Relaxed crystal structures

Ca15Cu16ZnO32 (C2/m), relaxed in r2SCAN+U:
{"group": "C2/m", "cell": {"a": 12.6, "b": 15.357, "c": 9.892, "beta": 128.97}, "sites": [["Ca", "2a", 0, 0, 0], ["Ca", "2b", 0, 0.5, 0], ["Ca", "2c", 0, 0, 0.5], ["Ca", "4e", 0.25, 0.25, 0], ["Ca", "4f", 0.25, 0.25, 0.5], ["Ca", "4g", 0, 0.2516, 0], ["Ca", "4h", 0, 0.2488, 0.5], ["Ca", "4i", 0.2489, 0, 0.0038], ["Ca", "4i", 0.2521, 0, 0.4943], ["Cu", "8j", 0.0003, 0.1253, 0.7488], ["Cu", "8j", 0.0026, 0.3758, 0.742], ["Cu", "8j", 0.2471, 0.3762, 0.2473], ["Cu", "8j", 0.2487, 0.1254, 0.2473], ["Zn", "2d", 0, 0.5, 0.5], ["O", "4i", 0.0063, 0, 0.7498], ["O", "4i", 0.2384, 0, 0.2458], ["O", "4i", 0.2615, 0, 0.7474], ["O", "4i", 0.4875, 0, 0.2844], ["O", "8j", 0.0006, 0.2508, 0.2486], ["O", "8j", 0.1219, 0.3809, 0.993], ["O", "8j", 0.1242, 0.1254, 0.9981], ["O", "8j", 0.1255, 0.1256, 0.5012], ["O", "8j", 0.1278, 0.3716, 0.5058], ["O", "8j", 0.2484, 0.2517, 0.2437]]}

Ca15Cu16VO32 (Fmm2), relaxed in r2SCAN+U:
{"group": "Fmm2", "cell": {"a": 15.331, "b": 15.419, "c": 12.638}, "sites": [["Ca", "4a", 0, 0, 0], ["Ca", "4a", 0, 0, 0.2497], ["Ca", "4a", 0, 0, 0.503], ["Ca", "8b", 0.25, 0.25, 0.2463], ["Ca", "8b", 0.25, 0.25, 0.4955], ["Ca", "8c", 0, 0.2473, 0.2383], ["Ca", "8c", 0, 0.2481, 0.4902], ["Ca", "8d", 0.2447, 0, 0.9972], ["Ca", "8d", 0.2499, 0, 0.251], ["Cu", "16e", 0.1223, 0.1246, 0.6266], ["Cu", "16e", 0.1244, 0.1245, 0.8657], ["Cu", "16e", 0.1247, 0.125, 0.3725], ["Cu", "16e", 0.1262, 0.1245, 0.1206], ["V", "4a", 0, 0, 0.7588], ["O", "8c", 0, 0.1112, 0.8373], ["O", "8c", 0, 0.1215, 0.3609], ["O", "8c", 0, 0.1299, 0.1057], ["O", "8c", 0, 0.1346, 0.6047], ["O", "8d", 0.1026, 0, 0.6574], ["O", "8d", 0.1196, 0, 0.13], ["O", "8d", 0.1231, 0, 0.8802], ["O", "8d", 0.1284, 0, 0.3877], ["O", "16e", 0.1191, 0.249, 0.8667], ["O", "16e", 0.1321, 0.2493, 0.1187], ["O", "16e", 0.2471, 0.1152, 0.6252], ["O", "16e", 0.2497, 0.1282, 0.8745]]}

Ca15Cu16MgO32 (I4/mmm), relaxed in r2SCAN+U:
{"group": "I4/mmm", "cell": {"a": 10.868, "c": 12.546}, "sites": [["Ca", "2a", 0, 0, 0], ["Ca", "4c", 0, 0.5, 0], ["Ca", "4d", 0, 0.5, 0.25], ["Ca", "4e", 0, 0, 0.2542], ["Ca", "8f", 0.25, 0.25, 0.25], ["Ca", "8h", 0.2504, 0.2504, 0], ["Cu", "16n", 0, 0.249, 0.3778], ["Cu", "16n", 0, 0.25, 0.1255], ["Mg", "2b", 0, 0, 0.5], ["O", "16m", 0.1221, 0.1221, 0.3812], ["O", "16m", 0.125, 0.125, 0.1266], ["O", "32o", 0.1252, 0.3744, 0.3748]]}

Ca15Cu16CrO32 (C2/m), relaxed in r2SCAN+U:
{"group": "C2/m", "cell": {"a": 12.706, "b": 15.154, "c": 9.74, "beta": 126.93}, "sites": [["Ca", "2a", 0, 0, 0], ["Ca", "2b", 0, 0.5, 0], ["Ca", "2c", 0, 0, 0.5], ["Ca", "4e", 0.25, 0.25, 0], ["Ca", "4f", 0.25, 0.25, 0.5], ["Ca", "4g", 0, 0.253, 0], ["Ca", "4h", 0, 0.2515, 0.5], ["Ca", "4i", 0.2411, 0, 0.4835], ["Ca", "4i", 0.2425, 0, 0.9917], ["Cu", "8j", 0.0013, 0.1274, 0.2524], ["Cu", "8j", 0.0077, 0.3791, 0.7442], ["Cu", "8j", 0.247, 0.3749, 0.25], ["Cu", "8j", 0.2492, 0.1224, 0.2436], ["Cr", "2d", 0, 0.5, 0.5], ["O", "4i", 0.0154, 0, 0.7548], ["O", "4i", 0.2134, 0, 0.2221], ["O", "4i", 0.274, 0, 0.7545], ["O", "4i", 0.4535, 0, 0.26], ["O", "8j", 0.02, 0.255, 0.2677], ["O", "8j", 0.1129, 0.3956, 0.5098], ["O", "8j", 0.1226, 0.1328, 0.9941], ["O", "8j", 0.1237, 0.3751, 0.997], ["O", "8j", 0.1282, 0.1224, 0.5], ["O", "8j", 0.234, 0.2516, 0.7376]]}

Ca15Cu16CoO32 (C2/m), relaxed in r2SCAN+U:
{"group": "C2/m", "cell": {"a": 16.557, "b": 10.867, "c": 10.866, "beta": 130.76}, "sites": [["Ca", "2a", 0, 0, 0], ["Ca", "2b", 0, 0.5, 0], ["Ca", "2c", 0, 0, 0.5], ["Ca", "4e", 0.25, 0.25, 0], ["Ca", "4f", 0.25, 0.25, 0.5], ["Ca", "4i", 0.25, 0, 0.7493], ["Ca", "4i", 0.2562, 0, 0.2552], ["Ca", "8j", 0.0005, 0.2502, 0.7503], ["Cu", "4i", 0.1251, 0, 0.8754], ["Cu", "4i", 0.1261, 0, 0.3761], ["Cu", "4i", 0.3772, 0, 0.127], ["Cu", "4i", 0.3797, 0, 0.6273], ["Cu", "8j", 0.1215, 0.2511, 0.6224], ["Cu", "8j", 0.1256, 0.2499, 0.1263], ["Co", "2d", 0, 0.5, 0.5], ["O", "8j", 0.1142, 0.3792, 0.4948], ["O", "8j", 0.1228, 0.3765, 0.7477], ["O", "8j", 0.1254, 0.1251, 0.7504], ["O", "8j", 0.1248, 0.1253, 0.9998], ["O", "8j", 0.1248, 0.1263, 0.4994], ["O", "8j", 0.1246, 0.3751, 0.0005], ["O", "8j", 0.1256, 0.3746, 0.2529], ["O", "8j", 0.1288, 0.1249, 0.2539]]}

SrCa15Cu16O32 (I4/mmm), relaxed in r2SCAN+U:
{"group": "I4/mmm", "cell": {"a": 10.899, "c": 12.693}, "sites": [["Sr", "2a", 0, 0, 0], ["Ca", "2b", 0, 0, 0.5], ["Ca", "4c", 0, 0.5, 0], ["Ca", "4d", 0, 0.5, 0.25], ["Ca", "4e", 0, 0, 0.2529], ["Ca", "8f", 0.25, 0.25, 0.25], ["Ca", "8h", 0.2506, 0.2506, 0], ["Cu", "16n", 0, 0.25, 0.3753], ["Cu", "16n", 0, 0.2508, 0.1277], ["O", "16m", 0.125, 0.125, 0.3763], ["O", "16m", 0.1271, 0.1271, 0.1299], ["O", "32o", 0.1246, 0.3751, 0.3751]]}

Ca15Cu16FeO32 (I4/mmm), relaxed in r2SCAN+U:
{"group": "I4/mmm", "cell": {"a": 10.871, "c": 12.547}, "sites": [["Ca", "2a", 0, 0, 0], ["Ca", "4c", 0, 0.5, 0], ["Ca", "4d", 0, 0.5, 0.25], ["Ca", "4e", 0, 0, 0.2557], ["Ca", "8f", 0.25, 0.25, 0.25], ["Ca", "8h", 0.2501, 0.2501, 0], ["Cu", "16n", 0, 0.2492, 0.378], ["Cu", "16n", 0, 0.2499, 0.1255], ["Fe", "2b", 0, 0, 0.5], ["O", "16m", 0.1228, 0.1228, 0.3805], ["O", "16m", 0.1251, 0.1251, 0.1265], ["O", "32o", 0.1251, 0.3745, 0.3749]]}

CaCuO2 (P4/mmm), relaxed in r2SCANh:
{"group": "P4/mmm", "cell": {"a": 3.834, "c": 3.156}, "sites": [["Ca", "1a", 0, 0, 0], ["Cu", "1d", 0.5, 0.5, 0.5], ["O", "2e", 0, 0.5, 0.5]]}
